Relaxed crystal structures

Pb15Ti16ReO48 (Cm), relaxed in r2SCAN:
{"group": "Cm", "cell": {"a": 15.407, "b": 15.329, "c": 11.693, "beta": 130.29}, "sites": [["Pb", "2a", 0, 0, 0], ["Pb", "2a", 0.0043, 0, 0.4971], ["Pb", "2a", 0.2402, 0, 0.988], ["Pb", "2a", 0.2496, 0, 0.4927], ["Pb", "2a", 0.5009, 0, 0.9936], ["Pb", "2a", 0.7521, 0, 0.0015], ["Pb", "2a", 0.7615, 0, 0.4992], ["Pb", "4b", 0.0023, 0.2525, 0.0024], ["Pb", "4b", 0.2485, 0.2499, 0.9983], ["Pb", "4b", 0.2519, 0.2461, 0.4941], ["Pb", "4b", 0.4986, 0.2483, 0.4923], ["Ti", "4b", 0.2365, 0.1244, 0.225], ["Ti", "4b", 0.237, 0.1259, 0.7234], ["Ti", "4b", 0.238, 0.3754, 0.2268], ["Ti", "4b", 0.2472, 0.3731, 0.7328], ["Ti", "4b", 0.4791, 0.1194, 0.2177], ["Ti", "4b", 0.4847, 0.1214, 0.7176], ["Ti", "4b", 0.4869, 0.3733, 0.2244], ["Ti", "4b", 0.4885, 0.3726, 0.7222], ["Re", "2a", 0.5513, 0, 0.5247], ["O", "2a", 0.2074, 0, 0.1718], ["O", "2a", 0.2176, 0, 0.6763], ["O", "2a", 0.4461, 0, 0.1482], ["O", "2a", 0.4497, 0, 0.6795], ["O", "2a", 0.7122, 0, 0.1725], ["O", "2a", 0.7419, 0, 0.6983], ["O", "2a", 0.9609, 0, 0.677], ["O", "2a", 0.9625, 0, 0.1745], ["O", "4b", 0.0646, 0.4031, 0.4165], ["O", "4b", 0.0841, 0.1288, 0.9176], ["O", "4b", 0.0843, 0.3753, 0.9137], ["O", "4b", 0.0842, 0.3973, 0.6608], ["O", "4b", 0.0853, 0.1252, 0.4209], ["O", "4b", 0.086, 0.1268, 0.1733], ["O", "4b", 0.0872, 0.1222, 0.6717], ["O", "4b", 0.0884, 0.3787, 0.1805], ["O", "4b", 0.2028, 0.2536, 0.6719], ["O", "4b", 0.2115, 0.2513, 0.1757], ["O", "4b", 0.3304, 0.1243, 0.1661], ["O", "4b", 0.33, 0.1278, 0.4208], ["O", "4b", 0.334, 0.1278, 0.9191], ["O", "4b", 0.3357, 0.1334, 0.6726], ["O", "4b", 0.3371, 0.3759, 0.4236], ["O", "4b", 0.3376, 0.3748, 0.1759], ["O", "4b", 0.3396, 0.3668, 0.6749], ["O", "4b", 0.3402, 0.3692, 0.928], ["O", "4b", 0.4655, 0.2462, 0.1843], ["O", "4b", 0.4681, 0.2468, 0.6674]]}

Pb16Ti15MoO48 (Fmm2), relaxed in r2SCAN:
{"group": "Fmm2", "cell": {"a": 15.451, "b": 15.527, "c": 17.461}, "sites": [["Pb", "16e", 0.1242, 0.1239, 0], ["Pb", "16e", 0.1242, 0.1241, 0.4985], ["Pb", "16e", 0.1245, 0.1249, 0.7493], ["Pb", "16e", 0.1274, 0.1306, 0.2484], ["Ti", "4a", 0, 0, 0.1171], ["Ti", "4a", 0, 0, 0.6124], ["Ti", "4a", 0, 0, 0.8626], ["Ti", "8b", 0.25, 0.25, 0.1107], ["Ti", "8b", 0.25, 0.25, 0.3643], ["Ti", "8c", 0, 0.2487, 0.8645], ["Ti", "8c", 0, 0.2497, 0.6116], ["Ti", "8d", 0.2499, 0, 0.6131], ["Ti", "8d", 0.2499, 0, 0.8613], ["Mo", "4a", 0, 0, 0.3542], ["O", "4a", 0, 0, 0.2184], ["O", "4a", 0, 0, 0.4602], ["O", "4a", 0, 0, 0.7122], ["O", "4a", 0, 0, 0.9628], ["O", "8b", 0.25, 0.25, 0.2112], ["O", "8b", 0.25, 0.25, 0.4643], ["O", "8c", 0, 0.1235, 0.8379], ["O", "8c", 0, 0.1238, 0.0912], ["O", "8c", 0, 0.1249, 0.5883], ["O", "8c", 0, 0.1318, 0.341], ["O", "8c", 0, 0.2468, 0.965], ["O", "8c", 0, 0.2483, 0.7117], ["O", "8d", 0.1244, 0, 0.0907], ["O", "8d", 0.1246, 0, 0.5876], ["O", "8d", 0.126, 0, 0.3348], ["O", "8d", 0.1256, 0, 0.8386], ["O", "8d", 0.2487, 0, 0.4614], ["O", "8d", 0.2491, 0, 0.7129], ["O", "16e", 0.125, 0.2495, 0.0881], ["O", "16e", 0.1256, 0.2475, 0.839], ["O", "16e", 0.2488, 0.1257, 0.3385], ["O", "16e", 0.2497, 0.1246, 0.5886]]}

Pb16Ti15WO48 (I4mm), relaxed in r2SCAN:
{"group": "I4mm", "cell": {"a": 10.98, "c": 17.276}, "sites": [["Pb", "8d", 0.2466, 0, 0], ["Pb", "8d", 0.2491, 0, 0.2501], ["Pb", "8d", 0.2536, 0, 0.4993], ["Pb", "8d", 0.2616, 0, 0.7541], ["Ti", "2a", 0, 0, 0.1373], ["Ti", "2a", 0, 0, 0.3851], ["Ti", "2a", 0, 0, 0.8822], ["Ti", "4b", 0, 0.5, 0.1359], ["Ti", "4b", 0, 0.5, 0.3891], ["Ti", "8c", 0.2497, 0.2497, 0.1379], ["Ti", "8c", 0.2496, 0.2496, 0.387], ["W", "2a", 0, 0, 0.6445], ["O", "2a", 0, 0, 0.0357], ["O", "2a", 0, 0, 0.2837], ["O", "2a", 0, 0, 0.5424], ["O", "2a", 0, 0, 0.779], ["O", "4b", 0, 0.5, 0.034], ["O", "4b", 0, 0.5, 0.2867], ["O", "8c", 0.1244, 0.1244, 0.4106], ["O", "8c", 0.1243, 0.1243, 0.9083], ["O", "8c", 0.1251, 0.1251, 0.16], ["O", "8c", 0.1245, 0.1245, 0.6623], ["O", "8c", 0.2497, 0.2497, 0.2853], ["O", "8c", 0.2499, 0.2499, 0.5364], ["O", "16e", 0.1244, 0.3755, 0.6609], ["O", "16e", 0.1251, 0.3748, 0.9104]]}

Pb16Ti15TcO48 (I4mm), relaxed in r2SCAN:
{"group": "I4mm", "cell": {"a": 10.957, "c": 17.345}, "sites": [["Pb", "8d", 0.244, 0, 0], ["Pb", "8d", 0.2489, 0, 0.4967], ["Pb", "8d", 0.2498, 0, 0.7478], ["Pb", "8d", 0.2583, 0, 0.2488], ["Ti", "2a", 0, 0, 0.3796], ["Ti", "2a", 0, 0, 0.6337], ["Ti", "2a", 0, 0, 0.8837], ["Ti", "4b", 0, 0.5, 0.1321], ["Ti", "4b", 0, 0.5, 0.3867], ["Ti", "8c", 0.2492, 0.2492, 0.6337], ["Ti", "8c", 0.2498, 0.2498, 0.8845], ["Tc", "2a", 0, 0, 0.1475], ["O", "2a", 0, 0, 0.0378], ["O", "2a", 0, 0, 0.2768], ["O", "2a", 0, 0, 0.5329], ["O", "2a", 0, 0, 0.7832], ["O", "4b", 0, 0.5, 0.0316], ["O", "4b", 0, 0.5, 0.2852], ["O", "8c", 0.1239, 0.1239, 0.405], ["O", "8c", 0.1245, 0.1245, 0.9085], ["O", "8c", 0.1246, 0.1246, 0.6578], ["O", "8c", 0.1288, 0.1288, 0.158], ["O", "8c", 0.2484, 0.2484, 0.7837], ["O", "8c", 0.249, 0.249, 0.5327], ["O", "16e", 0.1238, 0.375, 0.6575], ["O", "16e", 0.1252, 0.3744, 0.408]]}

Pb16Ti15RuO48 (I4mm), relaxed in r2SCAN:
{"group": "I4mm", "cell": {"a": 10.96, "c": 17.34}, "sites": [["Pb", "8d", 0.2478, 0, 0], ["Pb", "8d", 0.2482, 0, 0.4978], ["Pb", "8d", 0.25, 0, 0.7478], ["Pb", "8d", 0.2568, 0, 0.2486], ["Ti", "2a", 0, 0, 0.3801], ["Ti", "2a", 0, 0, 0.6345], ["Ti", "2a", 0, 0, 0.8831], ["Ti", "4b", 0, 0.5, 0.133], ["Ti", "4b", 0, 0.5, 0.387], ["Ti", "8c", 0.2495, 0.2495, 0.8854], ["Ti", "8c", 0.25, 0.25, 0.1345], ["Ru", "2a", 0, 0, 0.1485], ["O", "2a", 0, 0, 0.0439], ["O", "2a", 0, 0, 0.2771], ["O", "2a", 0, 0, 0.5335], ["O", "2a", 0, 0, 0.7828], ["O", "4b", 0, 0.5, 0.0322], ["O", "4b", 0, 0.5, 0.2858], ["O", "8c", 0.1239, 0.1239, 0.4057], ["O", "8c", 0.1239, 0.1239, 0.9097], ["O", "8c", 0.1248, 0.1248, 0.6581], ["O", "8c", 0.1291, 0.1291, 0.1602], ["O", "8c", 0.248, 0.248, 0.7848], ["O", "8c", 0.2496, 0.2496, 0.5334], ["O", "16e", 0.1234, 0.375, 0.6581], ["O", "16e", 0.1252, 0.3746, 0.9091]]}

Pb16AuTi15O48 (I4mm), relaxed in r2SCAN:
{"group": "I4mm", "cell": {"a": 10.879, "c": 18.024}, "sites": [["Pb", "8d", 0.2424, 0, 0], ["Pb", "8d", 0.2501, 0, 0.2506], ["Pb", "8d", 0.2521, 0, 0.5012], ["Pb", "8d", 0.2555, 0, 0.749], ["Au", "2a", 0, 0, 0.8508], ["Ti", "2a", 0, 0, 0.1143], ["Ti", "2a", 0, 0, 0.3644], ["Ti", "2a", 0, 0, 0.6106], ["Ti", "4b", 0, 0.5, 0.1122], ["Ti", "4b", 0, 0.5, 0.3642], ["Ti", "8c", 0.2482, 0.2482, 0.364], ["Ti", "8c", 0.2495, 0.2495, 0.6136], ["O", "2a", 0, 0, 0.211], ["O", "2a", 0, 0, 0.4607], ["O", "2a", 0, 0, 0.7064], ["O", "2a", 0, 0, 0.9755], ["O", "4b", 0, 0.5, 0.2094], ["O", "4b", 0, 0.5, 0.4603], ["O", "8c", 0.1254, 0.1254, 0.0895], ["O", "8c", 0.1247, 0.1247, 0.3382], ["O", "8c", 0.1254, 0.1254, 0.5864], ["O", "8c", 0.1283, 0.1283, 0.837], ["O", "8c", 0.2492, 0.2492, 0.7104], ["O", "8c", 0.2497, 0.2497, 0.9603], ["O", "16e", 0.1244, 0.3746, 0.3373], ["O", "16e", 0.125, 0.3746, 0.5879]]}

Pb16Ti15TaO48 (I4mm), relaxed in r2SCAN:
{"group": "I4mm", "cell": {"a": 10.962, "c": 17.424}, "sites": [["Pb", "8d", 0.2474, 0, 0], ["Pb", "8d", 0.2491, 0, 0.2515], ["Pb", "8d", 0.2516, 0, 0.5001], ["Pb", "8d", 0.26, 0, 0.7541], ["Ti", "2a", 0, 0, 0.1376], ["Ti", "2a", 0, 0, 0.3879], ["Ti", "2a", 0, 0, 0.8834], ["Ti", "4b", 0, 0.5, 0.1366], ["Ti", "4b", 0, 0.5, 0.3894], ["Ti", "8c", 0.2481, 0.2481, 0.1382], ["Ti", "8c", 0.2497, 0.2497, 0.3876], ["Ta", "2a", 0, 0, 0.6439], ["O", "2a", 0, 0, 0.0371], ["O", "2a", 0, 0, 0.2873], ["O", "2a", 0, 0, 0.5389], ["O", "2a", 0, 0, 0.7818], ["O", "4b", 0, 0.5, 0.0361], ["O", "4b", 0, 0.5, 0.2881], ["O", "8c", 0.1243, 0.1243, 0.9094], ["O", "8c", 0.1247, 0.1247, 0.1615], ["O", "8c", 0.125, 0.125, 0.4119], ["O", "8c", 0.1259, 0.1259, 0.6631], ["O", "8c", 0.249, 0.249, 0.0377], ["O", "8c", 0.249, 0.249, 0.287], ["O", "16e", 0.1247, 0.3751, 0.662], ["O", "16e", 0.125, 0.3748, 0.9114]]}

Pb16PdTi15O48 (I4mm), relaxed in r2SCAN:
{"group": "I4mm", "cell": {"a": 10.952, "c": 17.298}, "sites": [["Pb", "8d", 0.2412, 0, 0], ["Pb", "8d", 0.2501, 0, 0.4949], ["Pb", "8d", 0.2511, 0, 0.7462], ["Pb", "8d", 0.2563, 0, 0.2471], ["Pd", "2a", 0, 0, 0.1502], ["Ti", "2a", 0, 0, 0.3792], ["Ti", "2a", 0, 0, 0.6312], ["Ti", "2a", 0, 0, 0.8799], ["Ti", "4b", 0, 0.5, 0.1305], ["Ti", "4b", 0, 0.5, 0.3851], ["Ti", "8c", 0.249, 0.249, 0.632], ["Ti", "8c", 0.2495, 0.2495, 0.8829], ["O", "2a", 0, 0, 0.0378], ["O", "2a", 0, 0, 0.2757], ["O", "2a", 0, 0, 0.5302], ["O", "2a", 0, 0, 0.7793], ["O", "4b", 0, 0.5, 0.0298], ["O", "4b", 0, 0.5, 0.2832], ["O", "8c", 0.1241, 0.1241, 0.4033], ["O", "8c", 0.1237, 0.1237, 0.9068], ["O", "8c", 0.1249, 0.1249, 0.6548], ["O", "8c", 0.1282, 0.1282, 0.1573], ["O", "8c", 0.2478, 0.2478, 0.7817], ["O", "8c", 0.2499, 0.2499, 0.5308], ["O", "16e", 0.124, 0.3749, 0.6556], ["O", "16e", 0.1254, 0.3743, 0.4062]]}
